Relaxed structures from a DFT study of these cases:
- S in place of one Si atom in the top plane of the Si-terminated IrSi(011) surface; axes b < a < c
- S in place of one Si atom 1.5 Å below the Si-terminated IrSi(011) surface; axes b < a < c
- S in place of one Si atom 2.7 Å below the Si-terminated IrSi(011) surface; axes b < a < c
- S in place of one Si atom 4.5 Å below the Si-terminated IrSi(011) surface; axes b < a < c

They can include metastable forms, forms that only their symmetry keeps from distorting, and reference structures, such as a clean host or a free molecule. Many lattices were held, and may come from another functional. Learned potentials proposed many of the starting structures, and made any amorphous part.

A slab (32 Ir, 1 S and 31 Si atoms), relaxed in rev-vdW-DF2 with the first 20 atoms held:
64
Lattice="9.0045 0 0 -2.1388 8.7468 0 0 0 24.1" pbc="T T F"
Si 1.628 0.965 5.5
Si 7.384 2.563 5.5
Si 5.061 5.339 5.5
Si 1.812 6.936 5.5
Ir 3.87 0.513 6.288
Ir 8.356 0.492 6.288
Ir 2.784 4.865 6.288
Ir 7.303 4.887 6.288
Ir 0.675 2.987 6.55
Ir 5.194 3.008 6.55
Ir -0.377 7.381 6.55
Ir 4.108 7.36 6.55
Si 6.166 0.937 7.338
Si 2.918 2.535 7.338
Si 0.594 5.311 7.338
Si 6.351 6.908 7.338
Si 2.835 0.018 8.418
Si 8.591 1.615 8.418
Si 6.268 4.391 8.418
Si 3.02 5.989 8.418
Ir 4.002 3.908 9.245
Ir -1.57 8.278 9.239
Ir 2.955 8.306 9.234
Ir -0.479 3.928 9.251
Ir 0.838 6.436 9.448
Ir 1.885 2.029 9.461
Ir 6.413 2.062 9.464
Ir 5.319 6.401 9.455
Si 4.141 1.589 10.24
Si 1.804 4.355 10.235
Si -1.434 5.961 10.236
Si 5.238 8.72 10.235
Si 0.756 0.711 11.341
Si 4.201 5.074 11.348
Si 1.859 7.845 11.333
Si 7.429 3.471 11.35
Ir 0.668 3.034 12.121
Ir 5.164 3.006 12.138
Ir -0.42 7.383 12.093
Ir 4.095 7.398 12.11
Ir 3.054 1.123 12.318
Ir 7.568 1.14 12.319
Ir 1.991 5.525 12.317
Ir 6.489 5.504 12.322
Si 2.961 3.442 13.149
Si 5.297 0.68 13.163
Si -0.268 5.081 13.186
Si 6.394 7.81 13.167
Si -0.284 2.422 14.284
Si 5.534 4.089 14.322
Si 3.157 6.774 14.292
Si -0.026 8.426 14.286
Ir 6.449 1.926 15.008
Ir 2.03 2.029 14.973
Ir 5.476 6.393 15.038
Ir 0.896 6.273 15.075
Ir 4.331 0.079 15.239
Ir 8.9 0.155 15.23
Ir 7.776 4.45 15.235
Ir 3.289 4.516 15.216
Si 4.267 2.431 15.849
Si 4.452 8.392 15.81
Si -1.289 6.818 15.86
S 1.059 4.019 16.113

A slab (32 Ir, 1 S and 31 Si atoms), relaxed in rev-vdW-DF2 with the first 20 atoms held:
64
Lattice="9.0045 0 0 -2.1388 8.7468 0 0 0 24.1" pbc="T T F"
Si 1.628 0.965 5.5
Si 7.384 2.563 5.5
Si 5.061 5.339 5.5
Si 1.812 6.936 5.5
Ir 3.87 0.513 6.288
Ir 8.356 0.492 6.288
Ir 2.784 4.865 6.288
Ir 7.303 4.887 6.288
Ir 0.675 2.987 6.55
Ir 5.194 3.008 6.55
Ir -0.377 7.381 6.55
Ir 4.108 7.36 6.55
Si 6.166 0.937 7.338
Si 2.918 2.535 7.338
Si 0.594 5.311 7.338
Si 6.351 6.908 7.338
Si 2.835 0.018 8.418
Si 8.591 1.615 8.418
Si 6.268 4.391 8.418
Si 3.02 5.989 8.418
Ir -0.483 3.934 9.231
Ir 4.008 3.886 9.219
Ir -1.573 8.277 9.224
Ir 2.937 8.303 9.28
Ir 1.879 2.014 9.426
Ir 5.318 6.389 9.445
Ir 6.398 2.058 9.468
Ir 0.835 6.438 9.502
Si 1.821 4.323 10.187
Si 5.244 8.707 10.183
Si 4.098 1.586 10.29
Si -1.431 5.997 10.284
Si 7.407 3.471 11.311
Si 4.21 5.038 11.329
Si 0.795 0.613 11.376
Si 1.781 7.828 11.384
Ir 0.682 2.972 12.018
Ir 4.076 7.4 12.022
Ir 7.533 1.153 12.229
Ir 5.158 2.975 12.155
Ir 2.009 5.485 12.245
Ir 3.025 1.094 12.371
Ir 6.476 5.465 12.358
Ir -0.447 7.315 12.355
Si -0.206 4.953 13.048
Si 5.267 0.641 13.133
Si 6.295 7.902 13.142
Si 2.928 3.408 13.181
Si -0.174 2.416 14.233
Si 3.233 6.832 14.224
Si 5.547 4.126 14.292
Ir 1.035 6.242 14.839
Si -1.155 6.96 14.829
Ir 6.484 1.906 14.867
Ir 5.479 6.488 14.992
Ir 7.817 4.487 15.093
Ir 3.372 4.526 15.228
Ir 4.313 0.084 15.281
Ir 8.883 0.269 15.338
Ir 2.022 2.066 15.331
Si 4.391 2.484 15.795
Si 1.026 4.125 15.863
Si 4.452 8.441 15.872
S -0.054 8.697 16.295

A slab (32 Ir, 1 S and 31 Si atoms), relaxed in rev-vdW-DF2 with the first 20 atoms held:
64
Lattice="9.0045 0 0 -2.1388 8.7468 0 0 0 24.1" pbc="T T F"
Si 1.628 0.965 5.5
Si 7.384 2.563 5.5
Si 5.061 5.339 5.5
Si 1.812 6.936 5.5
Ir 3.87 0.513 6.288
Ir 8.356 0.492 6.288
Ir 2.784 4.865 6.288
Ir 7.303 4.887 6.288
Ir 0.675 2.987 6.55
Ir 5.194 3.008 6.55
Ir -0.377 7.381 6.55
Ir 4.108 7.36 6.55
Si 6.166 0.937 7.338
Si 2.918 2.535 7.338
Si 0.594 5.311 7.338
Si 6.351 6.908 7.338
Si 2.835 0.018 8.418
Si 8.591 1.615 8.418
Si 6.268 4.391 8.418
Si 3.02 5.989 8.418
Ir -0.495 3.933 9.225
Ir 4 3.914 9.223
Ir -1.578 8.292 9.206
Ir 2.939 8.302 9.205
Ir 1.883 2.03 9.448
Ir 6.416 2.046 9.453
Ir 0.841 6.418 9.476
Ir 5.326 6.404 9.456
Si 4.144 1.582 10.249
Si 1.81 4.337 10.28
Si -1.423 5.966 10.307
Si 5.236 8.711 10.275
Si 0.845 0.597 11.344
Si 1.99 7.758 11.347
Si 7.551 3.388 11.358
Si 4.29 4.984 11.357
Ir 0.77 2.902 12.188
Ir 5.276 2.942 12.158
Ir -0.284 7.327 12.193
Ir 4.202 7.274 12.203
Ir 3.193 1.053 12.327
Ir 7.658 1.027 12.401
Ir 2.075 5.417 12.405
Ir 6.631 5.402 12.409
Si 5.384 0.581 13.226
Si 3.071 3.34 13.198
Si 6.451 7.688 13.205
Si -0.169 4.942 13.251
Si -0.185 2.26 14.346
Si 5.652 3.917 14.349
Si 3.257 6.615 14.362
S 0.076 8.272 14.433
Ir 6.576 1.758 15.125
Ir 2.148 1.859 15.054
Ir 5.577 6.24 15.081
Ir 0.995 6.138 15.171
Ir 7.872 4.3 15.322
Ir 3.417 4.358 15.305
Ir 2.306 8.677 15.321
Ir 6.857 8.733 15.289
Si 4.403 2.301 15.89
Si 1.129 3.851 15.876
Si 4.571 8.228 15.894
Si -1.233 6.612 16.059

A slab (32 Ir, 1 S and 31 Si atoms), relaxed in rev-vdW-DF2 with the first 20 atoms held:
64
Lattice="9.0045 0 0 -2.1388 8.7468 0 0 0 24.1" pbc="T T F"
Si 1.628 0.965 5.5
Si 7.384 2.563 5.5
Si 5.061 5.339 5.5
Si 1.812 6.936 5.5
Ir 3.87 0.513 6.288
Ir 8.356 0.492 6.288
Ir 2.784 4.865 6.288
Ir 7.303 4.887 6.288
Ir 0.675 2.987 6.55
Ir 5.194 3.008 6.55
Ir -0.377 7.381 6.55
Ir 4.108 7.36 6.55
Si 6.166 0.937 7.338
Si 2.918 2.535 7.338
Si 0.594 5.311 7.338
Si 6.351 6.908 7.338
Si 2.835 0.018 8.418
Si 8.591 1.615 8.418
Si 6.268 4.391 8.418
Si 3.02 5.989 8.418
Ir -0.509 3.929 9.217
Ir 4.008 3.914 9.232
Ir -1.568 8.297 9.215
Ir 2.93 8.299 9.205
Ir 5.312 6.433 9.441
Ir 1.879 2.046 9.46
Ir 6.415 2.04 9.463
Ir 0.831 6.418 9.453
Si 4.144 1.563 10.245
Si 1.803 4.359 10.274
Si -1.438 5.953 10.289
Si 5.248 8.728 10.299
Si 4.405 5.023 11.307
Si 0.901 0.559 11.367
Si 7.605 3.359 11.378
Si 2.055 7.719 11.372
Ir 5.313 2.93 12.199
Ir -0.216 7.269 12.227
Ir 0.824 2.867 12.259
Ir 4.27 7.257 12.252
Ir 3.262 1.002 12.377
Ir 7.711 1.018 12.429
Ir 2.154 5.363 12.413
Ir 6.683 5.389 12.435
S 3.126 3.318 13.173
Si 6.577 7.714 13.242
Si 5.46 0.559 13.268
Si -0.118 4.941 13.274
Si -0.162 2.296 14.418
Si 5.75 3.968 14.396
Si 3.308 6.704 14.41
Si 0.124 8.333 14.389
Ir 2.186 1.93 14.969
Ir 6.604 1.808 15.144
Ir 1.05 6.178 15.116
Ir 5.624 6.296 15.087
Ir 3.483 4.4 15.209
Ir 0.046 0.042 15.334
Ir 7.931 4.348 15.377
Ir 2.339 8.732 15.351
Si 4.424 2.339 15.937
Si 1.196 3.899 15.913
Si -1.132 6.704 15.92
Si 4.61 8.277 15.94

A slab (32 Ir, 1 S and 31 Si atoms), relaxed in rev-vdW-DF2 with the first 20 atoms held:
64
Lattice="9.0045 0 0 -2.1388 8.7468 0 0 0 24.1" pbc="T T F"
Si 1.628 0.965 5.5
Si 7.384 2.563 5.5
Si 5.061 5.339 5.5
Si 1.812 6.936 5.5
Ir 3.87 0.513 6.288
Ir 8.356 0.492 6.288
Ir 2.784 4.865 6.288
Ir 7.303 4.887 6.288
Ir 0.675 2.987 6.55
Ir 5.194 3.008 6.55
Ir -0.377 7.381 6.55
Ir 4.108 7.36 6.55
Si 6.166 0.937 7.338
Si 2.918 2.535 7.338
Si 0.594 5.311 7.338
Si 6.351 6.908 7.338
Si 2.835 0.018 8.418
Si 8.591 1.615 8.418
Si 6.268 4.391 8.418
Si 3.02 5.989 8.418
Ir -0.479 3.914 9.222
Ir 4.001 3.937 9.202
Ir -1.577 8.329 9.218
Ir 2.939 8.287 9.216
Ir 1.924 2.045 9.422
Ir 0.799 6.45 9.438
Ir 6.385 2.061 9.453
Ir 5.355 6.398 9.457
Si 4.13 1.568 10.315
Si 1.824 4.365 10.277
Si -1.428 5.929 10.299
Si 5.171 8.699 10.258
S 0.91 0.475 11.399
Si 7.6 3.322 11.357
Si 4.365 4.856 11.379
Si 2.026 7.664 11.358
Ir 0.808 2.826 12.189
Ir 4.251 7.196 12.165
Ir 5.391 2.813 12.27
Ir -0.187 7.19 12.285
Ir 7.777 0.902 12.405
Ir 2.187 5.279 12.432
Ir 6.661 5.345 12.425
Ir 3.274 0.948 12.46
Si 5.498 0.473 13.217
Si -0.1 4.869 13.218
Si 3.156 3.261 13.271
Si 6.481 7.567 13.347
Si -0.07 2.241 14.395
Si 5.722 3.927 14.422
Si 3.38 6.605 14.376
Si 0.148 8.286 14.442
Ir 6.648 1.753 15.032
Ir 2.235 1.849 15.138
Ir 1.085 6.13 15.057
Ir 5.662 6.209 15.227
Ir -1.036 4.289 15.311
Ir -2.068 8.734 15.345
Ir 2.399 8.66 15.305
Ir 3.507 4.357 15.357
Si 4.489 2.26 15.91
Si 1.212 3.858 15.91
Si -1.079 6.634 15.931
Si 4.634 8.234 15.937
